Relaxed structures from a DFT study of N on O's site in amorphous In-Ga-Zn oxide (In:Ga:Zn = 1:1:2)

They can include metastable forms and reference structures, such as a clean host or a free molecule. Learned potentials proposed many of the starting structures, and made any amorphous part.

A periodic cell (Ga18In18NO89Zn36, charge +1), relaxed in r2SCAN:
162
Lattice="12.8108 0 0 0 12.8108 0 0 0 12.8108" pbc="T T T"
Ga 1.437 0.219 0.015
O 10.542 0.179 0.029
Zn 0.255 4.289 0.33
O 6.783 5.168 0.296
O 11.948 5.896 0.348
Ga 3.209 3.205 0.547
O 3.78 9.102 0.525
Zn 7.318 7.067 0.594
O 2.381 1.605 0.731
O 8.661 10.299 0.675
In 4.315 11.281 0.69
O 2.07 4.647 0.757
Zn 1.874 8.528 0.774
Ga 9.059 12.095 0.783
O 4.998 0.46 0.969
O 12.042 2.671 1.027
Ga 6.734 0.825 1.12
O 4.454 6.07 1.447
Ga 11.419 9.853 1.429
O 0.49 12.419 1.464
O 7.12 2.616 1.619
Ga 10.458 3.507 1.577
In 11.532 0.662 1.97
In 5.892 4.454 2.043
O 10.717 8.233 1.978
Zn 4.945 8.398 2.016
O 4.269 3.172 2.11
Ga 2.727 5.795 2.06
O 0.403 9.55 2.1
Zn 3.587 0.986 2.24
Zn 11.467 6.431 2.154
O 6.954 7.955 2.212
Zn 7.519 9.929 2.217
O 5.638 10.421 2.235
O 10.689 11.399 2.232
O 7.962 12.712 2.192
O 1.841 7.375 2.282
O 9.91 2.001 2.43
O 3.189 11.763 2.4
O 10.266 4.978 2.6
In 1.286 11.236 3.02
In 8.133 1.78 3.419
O 7.028 5.278 3.525
O 2.486 4.863 3.629
Ga 0.615 8.209 3.555
Zn 4.685 11.156 3.617
Zn 9.908 8.433 3.694
O 12.654 6.391 3.839
O 8.569 9.852 3.949
Zn 9.789 11.445 3.92
O 12.01 0.654 4.003
Zn 3.624 3.363 3.978
Zn 9.041 5.032 4.049
O 4.828 8.17 3.971
O 3.043 1.522 4.06
O 6.279 0.993 4.35
In 6.818 7.306 4.273
O 1.939 9.282 4.448
Ga 0.952 5.053 4.574
O 11.896 8.671 4.642
In 1.028 1.36 4.731
O 0.182 3.378 4.657
O 9.399 6.851 4.718
O 9.037 0.308 4.751
O 1.348 12.068 4.866
O 8.387 3.361 4.962
Ga 3.378 8.271 5.056
Zn 4.507 0.794 5.226
Zn 6.666 4.196 5.241
O 4.238 11.606 5.349
Zn 10.763 0.917 5.356
O 4.81 3.728 5.453
Ga 7.386 0.247 5.649
O 2.865 6.662 5.642
In 11.343 6.609 5.708
O 10.289 10.761 5.725
O 7.064 8.669 5.899
Zn 4.405 5.624 6.044
O 6.309 6.01 6.02
Ga 8.483 10.005 5.959
Zn 5.528 10.142 6.085
Ga 11.679 9.67 6.199
In 2.338 10.889 6.226
N 7.091 11.329 6.246
O 0.492 5.473 6.377
O 3.812 9.322 6.632
In 12.325 3.46 6.691
O 0.926 1.742 6.75
O 10.681 4.929 6.782
O 10.637 1.999 6.895
Zn 8.79 2.748 6.857
O 7.375 1.417 7.039
O 0.365 10.334 7.021
O 4.201 1.23 7.115
O 11.183 8.118 7.194
Zn 4.323 3.187 7.346
Zn 6.922 7.336 7.301
Zn 1.969 6.257 7.353
O 6.509 11.377 7.653
Zn 2.336 1.09 7.794
O 3.58 4.933 7.766
O 8.998 9.715 7.776
Zn 9.491 5.36 8.196
O 2.205 11.886 8.298
In 5.944 0.72 8.392
O 8.348 3.816 8.464
O 8.52 7.005 8.506
Ga 9.911 8.306 8.522
Zn 3.946 8.696 8.515
Zn 11.287 1.41 8.639
Ga 0.413 11.325 8.566
O 2.367 7.558 8.66
O 5.575 7.588 8.694
O 12.515 3.109 8.769
O 5.439 2.819 8.968
O 11.926 12.495 9.026
Zn 4.482 5.947 9.121
In 8.106 10.94 9.14
Ga 6.863 3.767 9.596
O 7.463 0.003 9.706
O 2.527 1.595 9.713
In 12.37 4.827 9.875
O 10.307 5.128 10.118
Zn 3.071 12.466 10.102
O 4.846 0.359 10.216
O 6.192 5.383 10.18
O 0.193 6.678 10.197
In 7.154 7.341 10.229
O 10.551 8.426 10.217
O 0.315 10.421 10.194
Zn 0.833 2.139 10.251
Zn 9.465 3.386 10.321
O 3.722 9.49 10.279
O 10.393 1.72 10.398
Ga 1.961 7.158 10.417
O 7.642 9.345 10.38
Zn 4.235 2.28 10.491
O 9.594 11.395 10.668
O 3.411 6.137 10.792
Zn 8.876 0.621 10.908
Zn 12.337 8.611 10.914
O 7.689 2.848 10.962
Zn 2.054 10.139 11.034
In 11.6 11.803 11.118
Zn 6.265 12.295 11.231
O 0.058 3.496 11.382
O 0.19 0.618 11.522
O 1.383 8.413 11.739
Ga 4.844 9.109 11.683
In 9.313 9.437 11.694
O 5.836 7.586 11.942
Zn 11.518 1.991 12.028
O 4.35 3.496 11.965
O 8.674 7.271 12.028
O 5.651 10.71 12.042
O 2.607 11.802 11.991
In 4.912 5.592 12.086
In 10.208 5.914 12.093
O 7.688 0.226 12.442
O 11.427 9.931 12.391
Zn 7.773 3.507 12.744
O 9.689 3.935 12.717

A periodic cell (Ga18In18NO89Zn36, charge +1), relaxed in HSE06:
162
Lattice="12.8108 0 0 0 12.8108 0 0 0 12.8108" pbc="T T T"
Ga 1.436 0.217 0.015
O 10.543 0.168 0.03
Zn 0.231 4.28 0.332
O 6.767 5.168 0.301
O 11.909 5.878 0.344
Ga 3.203 3.214 0.547
O 3.775 9.118 0.519
Zn 7.299 7.071 0.584
O 2.396 1.601 0.706
O 8.667 10.302 0.663
In 4.316 11.293 0.677
O 2.043 4.627 0.779
Zn 1.874 8.523 0.769
Ga 9.064 12.093 0.789
O 5.011 0.449 0.986
O 12.02 2.658 1.031
Ga 6.743 0.822 1.128
O 4.434 6.034 1.431
Ga 11.42 9.854 1.432
O 0.493 12.434 1.469
O 7.112 2.611 1.634
Ga 10.442 3.489 1.586
In 11.531 0.659 1.973
In 5.882 4.454 2.037
O 10.73 8.242 1.999
Zn 4.946 8.456 2.018
O 4.266 3.177 2.107
Ga 2.712 5.787 2.059
O 0.404 9.562 2.109
Zn 3.576 0.994 2.229
Zn 11.449 6.425 2.157
O 6.935 7.958 2.212
Zn 7.527 9.927 2.216
O 5.642 10.439 2.22
O 10.694 11.401 2.234
O 7.969 12.713 2.192
O 1.832 7.37 2.273
O 9.906 1.987 2.448
O 3.176 11.761 2.373
O 10.252 4.964 2.591
In 1.282 11.246 3.011
In 8.131 1.773 3.427
O 7.007 5.297 3.51
O 2.476 4.87 3.636
Ga 0.615 8.21 3.553
Zn 4.663 11.177 3.589
Zn 9.926 8.427 3.723
O 12.653 6.392 3.833
O 8.575 9.847 3.944
Zn 9.788 11.438 3.924
O 12.028 0.669 3.996
Zn 3.612 3.364 3.973
Zn 9.035 5.047 4.044
O 4.81 8.21 3.97
O 3.04 1.52 4.06
In 6.758 7.315 4.261
O 6.298 0.987 4.367
O 1.935 9.281 4.446
Ga 0.93 5.044 4.559
In 1.033 1.36 4.741
O 0.176 3.372 4.671
O 9.461 6.832 4.737
O 11.915 8.659 4.662
O 9.044 0.309 4.756
O 1.36 12.069 4.851
O 8.377 3.365 4.955
Ga 3.368 8.287 5.066
Zn 4.511 0.793 5.232
Zn 6.661 4.213 5.22
Zn 10.765 0.954 5.331
O 4.234 11.601 5.332
O 4.811 3.725 5.443
O 2.893 6.676 5.648
Ga 7.402 0.238 5.658
In 11.366 6.608 5.733
O 10.283 10.731 5.722
O 7.061 8.667 5.875
Zn 4.408 5.613 6.049
O 6.307 6.026 5.999
Ga 8.474 10.003 5.954
Zn 5.521 10.155 6.079
Ga 11.682 9.663 6.205
In 2.332 10.896 6.217
N 7.089 11.328 6.268
O 0.504 5.475 6.361
O 3.798 9.344 6.634
O 0.955 1.76 6.746
In 12.342 3.469 6.704
O 10.725 4.948 6.833
O 10.651 2.015 6.886
Zn 8.792 2.749 6.856
O 0.363 10.352 7.013
O 4.223 1.226 7.124
O 7.398 1.398 7.053
O 11.188 8.123 7.206
Zn 4.349 3.186 7.339
Zn 1.988 6.246 7.34
Zn 6.93 7.34 7.29
O 6.538 11.389 7.652
Zn 2.353 1.085 7.797
O 3.599 4.93 7.767
O 8.985 9.71 7.774
Zn 9.498 5.361 8.219
O 2.206 11.886 8.29
In 5.967 0.728 8.402
O 8.341 3.825 8.46
O 8.52 7.01 8.512
Ga 9.906 8.312 8.521
Zn 3.941 8.701 8.515
Zn 11.288 1.409 8.631
Ga 0.42 11.327 8.564
O 2.387 7.532 8.668
O 5.582 7.598 8.687
O 12.526 3.115 8.773
O 5.454 2.823 8.965
O 11.943 12.5 9.031
Zn 4.47 5.965 9.13
In 8.109 10.926 9.142
Ga 6.858 3.79 9.594
O 2.531 1.598 9.718
O 7.473 12.791 9.711
In 12.351 4.809 9.9
O 10.302 5.108 10.145
Zn 3.086 12.48 10.105
O 4.861 0.372 10.207
O 6.192 5.401 10.18
O 0.203 6.648 10.179
In 7.144 7.354 10.222
O 10.549 8.439 10.211
O 0.314 10.419 10.186
Zn 0.83 2.129 10.251
Zn 9.441 3.363 10.314
O 3.719 9.495 10.279
O 10.386 1.714 10.391
Ga 1.957 7.139 10.416
O 7.66 9.341 10.385
Zn 4.24 2.292 10.483
O 9.614 11.381 10.655
O 3.41 6.136 10.808
Zn 8.904 0.569 10.91
Zn 12.338 8.6 10.897
O 7.666 2.875 10.96
Zn 2.048 10.128 11.037
In 11.611 11.787 11.112
Zn 6.271 12.307 11.237
O 0.05 3.481 11.386
O 0.185 0.602 11.525
O 1.38 8.397 11.73
Ga 4.834 9.115 11.682
In 9.325 9.432 11.692
O 5.828 7.593 11.931
Zn 11.515 1.972 12.028
O 4.335 3.51 11.964
O 8.677 7.267 12.034
O 5.631 10.719 12.028
O 2.6 11.802 11.982
In 4.91 5.594 12.086
In 10.168 5.878 12.113
O 7.695 0.231 12.449
O 11.427 9.934 12.395
Zn 7.754 3.502 12.749
O 9.666 3.916 12.736

A periodic cell (Ga18In18NO89Zn36, net moment 1 μB), relaxed in r2SCAN:
162
Lattice="12.8108 0 0 0 12.8108 0 0 0 12.8108" pbc="T T T"
Ga 1.468 0.202 0.024
Zn 0.263 4.279 0.311
O 6.788 5.173 0.263
O 11.956 5.884 0.337
Ga 3.226 3.217 0.544
Zn 7.333 7.068 0.538
O 3.853 9.08 0.487
O 8.661 10.316 0.619
O 2.412 1.613 0.704
Zn 1.923 8.568 0.736
In 4.326 11.277 0.741
Ga 9.075 12.106 0.75
O 2.07 4.647 0.772
O 5.027 0.469 0.956
O 12.046 2.663 0.999
Ga 6.759 0.834 1.13
O 4.471 6.055 1.413
Ga 11.45 9.854 1.39
Ga 10.453 3.492 1.514
O 0.508 12.509 1.514
O 7.129 2.63 1.617
O 10.774 8.223 1.928
In 11.527 0.671 1.966
In 5.908 4.459 2.021
Ga 2.747 5.815 2.047
Zn 4.97 8.39 1.992
O 4.283 3.179 2.111
O 0.441 9.559 2.058
Zn 3.598 0.996 2.229
Zn 11.485 6.403 2.162
O 1.91 7.418 2.247
O 6.967 7.932 2.159
Zn 7.546 9.909 2.176
O 10.716 11.399 2.194
O 7.985 12.704 2.177
O 5.666 10.415 2.275
O 9.877 1.99 2.352
O 3.27 11.797 2.492
O 10.27 4.943 2.553
In 1.341 11.244 2.953
In 8.146 1.79 3.42
O 7.06 5.239 3.516
Ga 0.675 8.222 3.528
O 2.54 4.926 3.645
Zn 9.953 8.381 3.646
Zn 4.783 11.188 3.691
O 12.722 6.407 3.783
O 8.659 9.819 3.817
O 4.859 8.089 3.925
Zn 9.793 11.445 3.877
O 11.959 0.752 4.002
O 3.007 1.553 4.037
Zn 3.617 3.381 3.969
Zn 9.089 4.975 4.05
In 6.818 7.256 4.22
O 6.278 0.991 4.324
O 2.016 9.31 4.405
Ga 0.988 5.091 4.573
O 9.613 6.754 4.621
O 11.981 8.674 4.645
O 9.048 0.304 4.721
In 1.009 1.347 4.728
O 0.246 3.41 4.685
O 1.234 12.046 4.808
O 8.371 3.339 4.984
Ga 3.469 8.322 5.054
Zn 4.496 0.919 5.222
Zn 6.636 4.175 5.248
Zn 10.747 0.919 5.386
O 4.173 11.738 5.352
O 4.776 3.687 5.48
Ga 7.38 0.15 5.576
In 11.408 6.63 5.737
O 2.882 6.742 5.662
O 10.277 10.737 5.694
O 7.487 8.379 5.81
Ga 8.526 9.909 5.866
N 7.088 11.157 5.886
Zn 4.358 5.594 6.007
O 6.252 5.978 6.001
In 2.286 10.895 6.132
Ga 11.696 9.695 6.17
O 0.509 5.535 6.363
Zn 5.371 10.637 6.535
O 3.829 9.391 6.615
In 12.327 3.457 6.685
O 0.85 1.643 6.755
O 10.736 4.958 6.829
O 10.604 2.003 6.907
Zn 8.732 2.666 6.882
O 7.391 1.237 7.031
O 0.371 10.337 7.018
O 4.163 1.275 7.103
O 11.09 8.195 7.164
Zn 6.921 7.302 7.26
Zn 1.968 6.338 7.352
Zn 4.154 3.202 7.455
Zn 2.304 1.054 7.845
O 3.535 4.996 7.759
O 8.829 9.82 7.794
Zn 9.493 5.359 8.198
O 2.316 11.818 8.203
O 5.645 11.325 8.334
In 5.865 0.769 8.402
O 8.318 3.819 8.418
O 8.523 7.016 8.514
Ga 9.819 8.416 8.487
Zn 3.955 8.678 8.469
Zn 11.33 1.415 8.622
Ga 0.504 11.33 8.562
O 12.483 3.124 8.745
O 5.579 7.596 8.656
O 2.331 7.651 8.669
O 5.428 2.828 8.972
O 12.02 12.516 9.006
Zn 4.499 5.945 9.102
In 7.748 10.925 9.136
O 2.535 2.139 9.417
Zn 3.963 11.553 9.445
Ga 6.858 3.763 9.579
O 7.416 0.059 9.69
In 12.364 4.823 9.854
O 10.299 5.119 10.113
O 6.182 5.384 10.155
O 0.177 6.682 10.195
In 7.167 7.314 10.206
O 10.542 8.49 10.159
O 3.769 9.695 10.213
O 0.346 10.429 10.175
O 4.683 0.369 10.251
Zn 0.902 2.148 10.25
O 10.408 1.698 10.378
Zn 9.482 3.368 10.36
Ga 1.94 7.168 10.408
O 7.572 9.329 10.41
Zn 4.113 2.261 10.485
O 9.567 11.402 10.598
Zn 8.911 0.542 10.838
O 3.42 6.187 10.761
O 7.688 2.863 10.941
Zn 12.339 8.642 10.864
Zn 2.035 10.249 11.126
In 11.597 11.813 11.06
Zn 6.19 12.494 11.286
O 0.048 3.494 11.366
O 0.258 0.616 11.492
In 9.314 9.482 11.629
O 1.419 8.445 11.703
Ga 4.911 9.182 11.655
O 5.825 7.603 11.886
Zn 11.563 1.959 11.995
O 4.356 3.508 11.956
O 8.689 7.278 11.982
O 5.653 10.804 12.017
In 4.904 5.6 12.064
In 10.222 5.923 12.08
O 11.446 9.946 12.35
O 7.711 0.284 12.427
O 2.543 11.605 12.356
Zn 7.763 3.499 12.725
O 9.679 3.938 12.667
O 10.573 0.166 12.801

A periodic cell (Ga18In18NO89Zn36, net moment 1 μB), relaxed in HSE06:
162
Lattice="12.8108 0 0 0 12.8108 0 0 0 12.8108" pbc="T T T"
Ga 1.465 0.198 0.031
O 10.577 0.163 0
Zn 0.241 4.274 0.311
O 6.771 5.171 0.265
O 11.916 5.869 0.327
Ga 3.22 3.224 0.546
Zn 7.31 7.071 0.528
O 3.849 9.094 0.483
O 8.672 10.322 0.606
O 2.427 1.608 0.683
Zn 1.923 8.567 0.731
In 4.321 11.29 0.725
O 2.046 4.629 0.791
Ga 9.086 12.107 0.754
O 5.04 0.458 0.974
O 12.024 2.657 1.005
Ga 6.767 0.828 1.136
O 4.452 6.018 1.397
Ga 11.453 9.857 1.394
Ga 10.435 3.478 1.518
O 0.512 12.527 1.529
O 7.122 2.622 1.629
O 10.791 8.232 1.947
In 11.529 0.674 1.973
In 5.898 4.457 2.013
Ga 2.733 5.81 2.043
Zn 4.974 8.448 2
O 4.281 3.182 2.108
O 0.444 9.572 2.072
Zn 3.587 0.998 2.221
Zn 11.473 6.396 2.16
O 1.912 7.419 2.239
O 6.95 7.934 2.157
Zn 7.556 9.904 2.167
O 10.724 11.404 2.196
O 7.995 12.707 2.176
O 5.671 10.433 2.255
O 9.877 1.983 2.376
O 10.242 4.939 2.531
O 3.259 11.792 2.471
In 1.339 11.254 2.952
In 8.145 1.782 3.425
O 7.037 5.254 3.502
Ga 0.678 8.222 3.525
O 2.53 4.932 3.647
Zn 9.97 8.371 3.667
Zn 4.768 11.2 3.666
O 12.729 6.407 3.76
O 8.667 9.81 3.807
O 4.85 8.133 3.93
Zn 9.79 11.437 3.877
O 11.978 0.766 3.998
O 3.003 1.553 4.038
Zn 3.603 3.383 3.96
Zn 9.082 4.986 4.041
In 6.772 7.261 4.211
O 6.296 0.985 4.342
O 2.012 9.31 4.406
Ga 0.968 5.088 4.556
O 9.668 6.733 4.633
O 9.056 0.304 4.725
In 1.014 1.351 4.739
O 0.239 3.411 4.702
O 12.005 8.648 4.674
O 1.249 12.052 4.799
O 8.36 3.34 4.975
Ga 3.46 8.336 5.063
Zn 4.497 0.918 5.227
Zn 6.63 4.19 5.229
O 4.166 11.736 5.337
Zn 10.75 0.949 5.367
O 4.775 3.683 5.468
Ga 7.397 0.149 5.587
O 2.906 6.752 5.662
O 10.276 10.703 5.686
In 11.427 6.632 5.766
O 7.509 8.354 5.781
Ga 8.525 9.893 5.849
N 7.095 11.152 5.882
Zn 4.361 5.585 6.011
O 6.248 5.989 5.983
In 2.277 10.9 6.127
Ga 11.7 9.684 6.179
O 0.515 5.549 6.343
Zn 5.351 10.667 6.536
O 3.809 9.409 6.617
In 12.339 3.468 6.697
O 0.876 1.668 6.75
O 10.616 2.02 6.899
Zn 8.732 2.665 6.883
O 10.779 4.98 6.884
O 0.365 10.357 7.013
O 7.41 1.217 7.05
O 4.188 1.269 7.113
Zn 6.934 7.298 7.249
O 11.091 8.198 7.181
Zn 1.986 6.327 7.338
Zn 4.189 3.201 7.442
Zn 2.321 1.059 7.849
O 3.552 4.991 7.759
O 8.811 9.816 7.785
Zn 9.496 5.36 8.223
O 2.314 11.818 8.192
O 5.658 11.335 8.332
In 5.885 0.774 8.417
O 8.308 3.829 8.413
O 8.521 7.023 8.523
Ga 9.811 8.426 8.49
Zn 3.951 8.681 8.466
Zn 11.33 1.42 8.619
O 5.585 7.605 8.646
Ga 0.507 11.336 8.56
O 12.491 3.135 8.748
O 2.348 7.625 8.675
O 5.442 2.828 8.968
O 12.04 12.53 9.015
Zn 4.489 5.961 9.112
In 7.735 10.909 9.125
O 2.531 2.115 9.439
Zn 3.977 11.564 9.438
Ga 6.854 3.783 9.575
O 7.431 0.03 9.691
In 12.341 4.81 9.876
O 10.29 5.104 10.139
O 4.708 0.376 10.247
O 6.182 5.4 10.154
O 0.186 6.656 10.181
In 7.156 7.329 10.2
O 10.538 8.502 10.156
O 3.767 9.705 10.209
O 0.345 10.431 10.167
Zn 0.896 2.145 10.257
O 10.4 1.696 10.374
Zn 9.46 3.352 10.367
Ga 1.936 7.152 10.406
O 7.595 9.329 10.407
Zn 4.119 2.264 10.481
O 9.598 11.392 10.597
Zn 8.931 0.503 10.839
O 3.418 6.186 10.775
O 7.665 2.882 10.938
Zn 12.339 8.637 10.854
Zn 2.03 10.241 11.123
In 11.612 11.803 11.058
Zn 6.207 12.491 11.287
O 0.034 3.483 11.369
O 0.253 0.601 11.504
In 9.326 9.487 11.624
O 1.418 8.433 11.694
Ga 4.894 9.186 11.656
O 5.813 7.611 11.871
Zn 11.558 1.941 11.999
O 4.341 3.52 11.957
O 8.685 7.274 11.986
O 5.636 10.805 12.007
In 4.901 5.599 12.062
In 10.18 5.893 12.099
O 7.718 0.286 12.433
O 11.453 9.948 12.355
O 2.532 11.601 12.358
Zn 7.742 3.492 12.727
O 9.655 3.919 12.678

A periodic cell (Ga18In18NO89Zn36, charge -1), relaxed in r2SCAN:
162
Lattice="12.8108 0 0 0 12.8108 0 0 0 12.8108" pbc="T T T"
Ga 1.459 0.233 0.106
O 10.665 0.191 0.079
Zn 0.232 4.275 0.317
O 6.838 5.199 0.266
O 11.931 5.9 0.319
Ga 3.233 3.257 0.534
Zn 7.313 7.123 0.53
O 3.84 9.112 0.6
O 8.727 10.309 0.601
O 2.446 1.643 0.682
O 2.043 4.648 0.727
Ga 9.128 12.119 0.677
Zn 1.888 8.603 0.76
In 4.361 11.312 0.798
O 5.06 0.487 0.935
Ga 6.801 0.841 0.981
O 12.041 2.689 1.037
O 4.454 5.945 1.324
Ga 11.434 9.852 1.387
Ga 10.446 3.51 1.55
O 7.136 2.604 1.577
O 0.556 12.594 1.642
In 5.895 4.409 1.971
Ga 2.733 5.837 1.986
O 10.803 8.206 1.966
O 0.452 9.609 2.008
In 11.533 0.693 2.082
O 4.268 3.135 2.122
Zn 5.005 8.581 2.095
O 7.981 12.692 2.077
Zn 3.625 1.061 2.224
Zn 11.529 6.383 2.172
O 1.763 7.362 2.183
O 6.99 7.992 2.178
Zn 7.615 9.96 2.175
O 10.726 11.386 2.231
O 9.835 1.984 2.306
O 5.746 10.48 2.399
O 3.36 11.88 2.549
O 10.312 4.944 2.631
In 1.441 11.233 2.969
In 8.154 1.67 3.411
O 7.026 5.183 3.49
Ga 0.578 8.262 3.478
O 2.549 4.971 3.583
Zn 10.002 8.352 3.697
Zn 5.085 11.688 3.699
O 4.684 7.791 3.815
O 12.713 6.458 3.91
Zn 3.514 3.395 3.957
O 8.74 9.834 3.983
Zn 9.903 11.435 3.96
O 11.883 0.957 4.112
O 2.986 1.552 4.065
Zn 9.064 4.961 4.085
In 6.69 7.148 4.17
O 6.16 0.64 4.293
O 1.956 9.28 4.318
O 11.888 8.825 4.554
O 9.511 6.773 4.703
O 8.99 0.269 4.764
In 0.992 1.351 4.755
O 0.527 3.531 4.844
Ga 1.169 5.291 4.764
O 1.179 12.023 4.817
O 8.31 3.286 4.92
Ga 3.358 8.232 4.968
Zn 6.574 4.08 5.236
Zn 4.421 0.973 5.323
O 4.133 11.784 5.39
O 4.707 3.621 5.484
O 2.704 6.635 5.605
Ga 7.366 0.077 5.674
Zn 10.854 0.408 5.673
In 11.382 6.597 5.75
O 7.034 8.433 5.734
O 10.73 11.24 5.741
Ga 8.201 9.848 5.795
Zn 4.283 5.553 6
O 6.195 5.88 5.991
Ga 11.764 9.796 6.135
In 2.305 10.888 6.117
Zn 5.295 10.589 6.423
N 7.107 11.232 6.402
O 0.432 5.632 6.53
O 3.76 9.295 6.453
In 12.301 3.409 6.658
O 10.641 4.852 6.699
O 0.803 1.552 6.8
Zn 8.808 2.645 6.8
O 7.247 1.435 6.914
O 10.624 1.896 6.905
O 11.21 8.215 7.096
O 0.474 10.245 7.069
O 4.145 1.305 7.203
Zn 6.925 7.205 7.209
Zn 1.911 6.462 7.444
Zn 4.092 3.235 7.527
O 8.966 9.674 7.53
O 3.502 5.033 7.769
Zn 2.263 1.043 7.905
Zn 9.512 5.314 8.162
O 2.323 11.829 8.23
In 5.899 0.913 8.417
O 8.344 3.779 8.404
O 8.555 6.985 8.426
Ga 9.897 8.364 8.4
O 5.261 10.664 8.423
Zn 4.158 8.902 8.474
Zn 11.373 1.416 8.638
O 5.637 7.59 8.632
In 7.439 10.725 8.577
Ga 0.534 11.305 8.57
O 12.484 3.157 8.733
O 2.57 7.716 8.683
O 5.415 2.896 9.027
O 12.111 12.541 9.037
Zn 4.46 6.058 9.083
O 2.541 2.099 9.5
Zn 3.886 11.546 9.488
O 7.378 12.622 9.48
Ga 6.884 3.821 9.572
In 12.407 4.855 9.854
O 0.288 6.717 10.034
O 10.322 5.119 10.093
O 10.571 8.467 10.095
O 4.775 0.323 10.207
O 6.221 5.434 10.15
In 7.19 7.377 10.166
O 7.679 9.391 10.172
O 0.364 10.421 10.196
Zn 0.889 2.161 10.3
Zn 9.502 3.346 10.304
O 10.382 1.661 10.37
Ga 2.027 7.258 10.394
O 3.67 9.666 10.396
Zn 4.141 2.212 10.543
Zn 8.891 0.416 10.617
O 9.715 11.453 10.669
O 3.432 6.178 10.782
O 7.699 2.875 10.916
Zn 12.347 8.627 10.852
In 11.688 11.83 11.105
Zn 1.99 10.273 11.233
Zn 6.292 12.253 11.153
O 12.79 3.492 11.37
In 9.324 9.552 11.511
O 0.277 0.635 11.551
O 1.389 8.421 11.731
Ga 4.841 9.161 11.747
O 8.678 7.336 11.948
O 5.85 7.636 11.879
Zn 11.5 1.935 12.047
O 4.412 3.491 11.973
In 4.958 5.593 12.026
In 10.189 5.942 12.061
O 5.701 10.732 12.114
O 7.753 0.235 12.295
O 11.465 9.911 12.349
O 2.523 11.613 12.469
Zn 7.791 3.515 12.702
O 9.689 3.97 12.696

A periodic cell (Ga18In18NO89Zn36, charge -1), relaxed in HSE06:
162
Lattice="12.8108 0 0 0 12.8108 0 0 0 12.8108" pbc="T T T"
Ga 1.459 0.228 0.115
O 10.665 0.188 0.088
Zn 0.215 4.271 0.314
O 6.819 5.199 0.271
O 11.897 5.887 0.316
Ga 3.23 3.261 0.538
Zn 7.297 7.128 0.517
O 3.837 9.124 0.598
O 8.726 10.313 0.582
O 2.462 1.637 0.663
O 2.025 4.628 0.747
Ga 9.133 12.117 0.676
Zn 1.89 8.598 0.761
In 4.354 11.323 0.788
O 5.073 0.476 0.957
Ga 6.809 0.837 0.989
O 12.027 2.683 1.039
O 4.433 5.912 1.318
Ga 11.446 9.854 1.39
O 7.133 2.599 1.587
Ga 10.438 3.499 1.551
O 0.56 12.604 1.654
In 5.888 4.404 1.965
Ga 2.717 5.827 1.99
O 10.819 8.219 1.983
O 0.464 9.621 2.015
In 11.534 0.69 2.08
O 4.266 3.139 2.122
Zn 5.007 8.627 2.103
O 7.995 12.7 2.074
Zn 3.613 1.062 2.219
Zn 11.509 6.383 2.172
O 1.753 7.354 2.178
O 6.979 7.993 2.175
Zn 7.624 9.951 2.17
O 10.731 11.384 2.228
O 9.843 1.98 2.323
O 5.756 10.498 2.382
O 3.356 11.875 2.537
O 10.298 4.937 2.616
In 1.443 11.242 2.97
In 8.165 1.663 3.414
O 7.006 5.196 3.477
Ga 0.58 8.267 3.479
O 2.531 4.969 3.591
Zn 10.029 8.355 3.723
Zn 5.091 11.709 3.681
O 4.673 7.827 3.815
O 12.707 6.469 3.911
Zn 3.506 3.394 3.953
O 8.751 9.832 3.986
Zn 9.914 11.427 3.964
O 11.897 0.937 4.102
O 2.972 1.554 4.066
Zn 9.06 4.972 4.072
In 6.646 7.149 4.155
O 6.164 0.636 4.302
O 1.955 9.283 4.315
O 11.905 8.839 4.561
Ga 1.135 5.277 4.745
O 9.568 6.755 4.708
O 8.985 0.267 4.764
In 0.986 1.352 4.76
O 0.488 3.526 4.843
O 1.198 12.028 4.813
O 8.301 3.287 4.908
Ga 3.35 8.245 4.976
Zn 6.57 4.096 5.219
Zn 4.406 0.959 5.324
O 4.123 11.776 5.374
O 4.707 3.623 5.474
O 2.724 6.646 5.602
Ga 7.367 0.069 5.676
Zn 10.851 0.417 5.662
O 7.061 8.406 5.709
O 10.743 11.246 5.743
In 11.397 6.594 5.777
Ga 8.187 9.841 5.785
Zn 4.282 5.551 5.999
O 6.191 5.888 5.974
Ga 11.769 9.802 6.138
In 2.298 10.891 6.114
Zn 5.274 10.614 6.434
N 7.101 11.224 6.397
O 0.445 5.635 6.51
O 3.739 9.308 6.46
In 12.305 3.409 6.669
O 10.675 4.866 6.747
O 0.832 1.577 6.792
Zn 8.807 2.644 6.797
O 7.263 1.413 6.926
O 10.63 1.901 6.903
O 11.205 8.225 7.095
O 0.474 10.26 7.07
O 4.17 1.3 7.209
Zn 6.93 7.202 7.2
Zn 1.935 6.448 7.428
Zn 4.131 3.238 7.507
O 8.953 9.673 7.52
O 3.52 5.029 7.768
Zn 2.281 1.047 7.907
Zn 9.512 5.316 8.185
O 2.325 11.83 8.223
In 5.921 0.927 8.428
O 8.335 3.785 8.405
O 8.558 6.992 8.431
Ga 9.889 8.376 8.397
O 5.27 10.653 8.426
Zn 4.156 8.897 8.475
Zn 11.368 1.416 8.639
O 5.644 7.589 8.627
In 7.433 10.721 8.563
Ga 0.542 11.311 8.572
O 12.488 3.16 8.735
O 2.583 7.686 8.698
O 5.428 2.9 9.024
O 12.134 12.553 9.048
Zn 4.446 6.072 9.095
O 2.536 2.079 9.518
Zn 3.899 11.553 9.476
O 7.386 12.605 9.472
Ga 6.88 3.841 9.575
In 12.393 4.838 9.869
O 0.291 6.685 10.036
O 10.322 5.105 10.114
O 10.571 8.486 10.086
O 4.795 0.33 10.192
O 6.223 5.449 10.157
In 7.182 7.391 10.161
O 7.7 9.39 10.158
O 0.367 10.428 10.195
Zn 0.884 2.148 10.306
Zn 9.484 3.335 10.304
O 10.374 1.659 10.367
Ga 2.018 7.235 10.399
O 3.671 9.677 10.393
Zn 4.143 2.219 10.535
Zn 8.9 0.392 10.617
O 9.742 11.448 10.681
O 3.429 6.174 10.801
Zn 12.347 8.633 10.848
O 7.682 2.896 10.917
In 11.702 11.823 11.105
Zn 1.992 10.262 11.233
Zn 6.3 12.256 11.153
O 12.785 3.482 11.369
In 9.332 9.555 11.502
O 0.272 0.62 11.566
O 1.39 8.41 11.725
Ga 4.83 9.168 11.749
O 8.679 7.326 11.944
O 5.841 7.644 11.868
Zn 11.498 1.921 12.049
O 4.4 3.5 11.975
In 4.955 5.593 12.028
In 10.162 5.918 12.07
O 5.68 10.741 12.107
O 7.754 0.237 12.299
O 11.472 9.914 12.354
O 2.515 11.609 12.472
Zn 7.776 3.515 12.707
O 9.672 3.96 12.706
